Relaxed structures from a DFT study of these cases:
- interstitial F in Ru2Al3 (I4/mmm)
- off-center F on Al's site in Ru2Al3 (I4/mmm)
- off-center F on Ru's site in Ru2Al3 (I4/mmm)

They can include metastable forms and reference structures, such as a clean host or a free molecule. Learned potentials proposed many of the starting structures, and made any amorphous part.

A periodic cell (Al147FRu97), relaxed in r2SCAN:
245
Lattice="0 0 -14.2891 -10.7692 -10.7692 7.1445 -10.7692 10.7692 7.1445" pbc="T T T"
Al 0 0.002 -14.284
Ru -1.54 -1.537 -12.759
Ru -1.538 1.538 -12.777
Al -3.08 -3.077 -11.513
Al -3.085 0.008 -11.514
Al -3.076 3.077 -11.518
Al -4.615 -4.612 -9.916
Al -4.615 -1.542 -9.916
Al -1.548 -1.529 -9.915
Al -4.621 1.544 -9.92
Al -4.617 4.616 -9.915
Ru -6.156 -6.155 -8.66
Ru -6.152 -3.077 -8.652
Ru -6.156 0.001 -8.66
Ru -3.086 0.009 -8.666
Ru -6.151 3.074 -8.652
Ru -3.078 3.079 -8.66
Ru -6.159 6.157 -8.664
Al -4.622 -1.522 -7.152
Al -1.573 -1.504 -7.159
Al -1.555 1.545 -7.152
Al -7.697 -7.692 -7.146
Al -7.696 -4.619 -7.146
Al -7.696 -1.535 -7.146
Al -7.697 1.538 -7.146
Al -4.619 1.542 -7.148
Al -10.769 4.613 -7.139
Al -7.685 4.608 -7.136
Al -10.769 7.692 -7.069
Al -7.69 7.692 -7.139
Ru -9.232 -9.231 -5.633
Ru -12.306 -6.155 -5.632
Ru -9.232 -6.155 -5.632
Ru -6.156 -6.153 -5.633
Ru -12.306 -3.077 -5.633
Ru -9.233 -3.077 -5.633
Ru -6.161 -3.077 -5.635
Ru -3.082 -3.077 -5.646
Ru -12.306 0.001 -5.632
Ru -9.232 0.001 -5.632
Ru -6.156 0 -5.633
Ru -3.088 0.011 -5.645
Ru -12.307 3.077 -5.633
Ru -9.232 3.077 -5.633
Ru -6.152 3.075 -5.636
Ru -12.309 6.153 -5.614
Ru -9.23 6.153 -5.614
Ru -6.154 6.155 -5.633
Al -10.769 -10.766 -4.368
Al -10.769 -7.693 -4.375
Al -7.693 -7.692 -4.374
Al -13.844 -4.616 -4.373
Al -10.769 -4.615 -4.374
Al -7.694 -4.616 -4.373
Al -4.619 -4.617 -4.373
Al -13.844 -1.538 -4.373
Al -10.769 -1.539 -4.374
Al -7.694 -1.538 -4.373
Al -4.619 -1.537 -4.373
Al -1.576 -1.501 -4.405
Al -13.845 1.538 -4.374
Al -10.769 1.539 -4.375
Al -7.693 1.538 -4.374
Al -4.62 1.543 -4.377
Al -1.54 1.542 -4.373
Al -13.854 4.608 -4.369
Al -10.769 4.612 -4.368
Al -7.685 4.608 -4.369
Al -4.615 4.617 -4.374
Al -10.769 7.692 -4.354
Al -12.304 -9.232 -2.771
Al -9.234 -9.232 -2.771
Al -12.306 -6.154 -2.77
Al -9.232 -6.154 -2.77
Al -6.153 -6.153 -2.771
Al -15.384 -3.077 -2.774
Al -12.306 -3.077 -2.77
Al -9.232 -3.077 -2.77
Al -6.155 -3.077 -2.774
Al -15.386 -0.001 -2.771
Al -12.306 0 -2.77
Al -9.232 0 -2.77
Al -6.153 -0.001 -2.771
Al -3.09 0.013 -2.766
Al -15.39 3.071 -2.775
Al -12.304 3.078 -2.771
Al -9.234 3.078 -2.771
Al -6.148 3.071 -2.775
Al -3.076 3.076 -2.771
Al -12.318 6.144 -2.77
Al -9.221 6.144 -2.77
Ru -10.769 -7.694 -1.508
Ru -7.691 -7.69 -1.515
Ru -13.847 -4.614 -1.514
Ru -10.769 -4.615 -1.511
Ru -7.691 -4.614 -1.514
Ru -4.61 -4.612 -1.519
Ru -16.928 -1.542 -1.519
Ru -13.847 -1.54 -1.514
Ru -10.769 -1.539 -1.511
Ru -7.691 -1.54 -1.514
Ru -4.61 -1.542 -1.519
Ru -1.552 -1.525 -1.492
Ru -16.92 1.541 -1.508
Ru -13.847 1.536 -1.515
Ru -10.769 1.54 -1.508
Ru -7.691 1.536 -1.515
Ru -4.618 1.541 -1.508
Ru -1.535 1.533 -1.519
Ru -13.855 4.607 -1.521
Ru -10.769 4.625 -1.493
Ru -7.684 4.607 -1.521
Ru -4.613 4.614 -1.515
Ru -13.837 7.692 -1.493
Ru -10.769 7.692 -1.492
Ru -7.702 7.692 -1.493
Ru -10.769 10.76 -1.493
Al -12.311 -6.15 -0.001
Al -9.227 -6.15 -0.001
Al -15.384 -6.149 -0.002
Al -6.154 -6.149 -0.002
Al -15.385 -3.077 -0.003
Al -12.308 -3.077 0
Al -9.23 -3.077 0
Al -6.154 -3.077 -0.003
Al -3.079 -3.077 0.005
Al -18.454 0.007 0.008
Al -15.384 -0.005 -0.002
Al -12.311 -0.004 -0.001
Al -9.227 -0.004 -0.001
Al -6.154 -0.005 -0.002
Al -3.084 0.007 0.008
Al -15.388 3.074 -0.003
Al -12.324 3.07 -0.007
Al -9.214 3.07 -0.007
Al -6.15 3.074 -0.003
Al -15.391 6.137 -0.007
Al -12.342 6.119 -0.014
Al -9.196 6.119 -0.014
Al -6.147 6.137 -0.007
Ru -10.769 -10.764 1.499
Ru -13.846 -7.69 1.511
Ru -10.769 -7.685 1.51
Ru -7.693 -7.69 1.511
Ru -13.847 -4.614 1.513
Ru -10.769 -4.613 1.512
Ru -7.691 -4.614 1.513
Ru -4.615 -4.615 1.512
Ru -19.999 -1.537 1.53
Ru -16.923 -1.539 1.512
Ru -13.847 -1.54 1.513
Ru -10.769 -1.54 1.512
Ru -7.691 -1.54 1.513
Ru -4.615 -1.539 1.512
Ru -16.922 1.54 1.509
Ru -13.846 1.536 1.511
Ru -10.769 1.531 1.51
Ru -7.693 1.536 1.511
Ru -4.617 1.54 1.509
Ru -13.857 4.604 1.499
Ru -10.769 4.611 1.499
Ru -7.681 4.604 1.499
Al -12.345 6.116 2.74
Al -9.193 6.116 2.74
Al -9.229 -9.227 2.772
Al -12.308 -6.152 2.771
Al -9.23 -6.152 2.771
Al -6.154 -6.153 2.771
Al -18.459 -3.077 2.777
Al -15.385 -3.077 2.77
Al -12.307 -3.077 2.77
Al -9.231 -3.077 2.77
Al -6.154 -3.077 2.77
Al -18.454 0.008 2.775
Al -15.384 -0.001 2.771
Al -12.308 -0.002 2.771
Al -9.23 -0.002 2.771
Al -6.154 -0.001 2.771
Al -15.389 3.072 2.768
Al -12.31 3.074 2.772
Al -9.229 3.074 2.772
Al -6.149 3.072 2.768
Al -6.15 6.152 2.772
F -10.769 7.692 2.813
Al -10.769 -7.691 4.371
Al -7.693 -7.694 4.374
Al -16.924 -4.612 4.373
Al -13.846 -4.614 4.374
Al -10.769 -4.614 4.374
Al -7.692 -4.614 4.374
Al -19.99 -1.529 4.374
Al -16.924 -1.542 4.373
Al -13.846 -1.54 4.374
Al -10.769 -1.54 4.374
Al -7.692 -1.54 4.374
Al -16.917 1.544 4.37
Al -13.846 1.54 4.374
Al -10.769 1.537 4.371
Al -7.693 1.54 4.374
Al -13.859 4.602 4.378
Al -10.769 4.639 4.357
Al -7.679 4.602 4.378
Al -13.823 7.692 4.357
Al -7.716 7.692 4.357
Al -10.769 10.746 4.357
Al -10.769 7.692 4.625
Ru -9.234 -9.236 5.626
Ru -12.306 -6.155 5.631
Ru -9.232 -6.155 5.631
Ru -15.386 -3.077 5.637
Ru -12.307 -3.077 5.634
Ru -9.231 -3.077 5.634
Ru -18.453 0.009 5.623
Ru -15.382 0.001 5.629
Ru -12.306 0.001 5.631
Ru -9.232 0.001 5.631
Ru -15.387 3.074 5.637
Ru -12.304 3.082 5.626
Ru -9.234 3.082 5.626
Ru -12.322 6.14 5.653
Ru -9.217 6.14 5.653
Al -13.841 -7.692 7.143
Al -10.769 -7.692 7.142
Al -13.843 -4.619 7.144
Al -10.769 -4.616 7.145
Al -19.965 -1.504 7.13
Al -16.916 -1.522 7.137
Al -13.843 -1.535 7.144
Al -10.769 -1.538 7.145
Al -19.983 1.545 7.137
Al -16.92 1.542 7.141
Al -13.841 1.538 7.143
Al -10.769 1.539 7.142
Al -13.853 4.608 7.153
Ru -18.457 -3.077 8.644
Ru -18.451 0.011 8.644
Ru -15.382 -6.153 8.656
Ru -15.377 -3.077 8.654
Ru -15.382 0 8.656
Ru -15.386 3.075 8.653
Al -19.962 -1.501 9.885
Al -16.92 -1.537 9.916
Al -16.919 1.543 9.912
Al -18.448 0.013 11.523
Ru -19.986 -1.525 12.797
